Relaxed crystal structures

SrPt5Si2 (Immm), relaxed in r2SCAN:
{"group": "Immm", "cell": {"a": 3.939, "b": 7.023, "c": 9.865}, "sites": [["Sr", "2a", 0, 0, 0], ["Pt", "2d", 0.5, 0, 0.5], ["Pt", "8l", 0, 0.1972, 0.3466], ["Si", "4j", 0.5, 0, 0.2583]]}
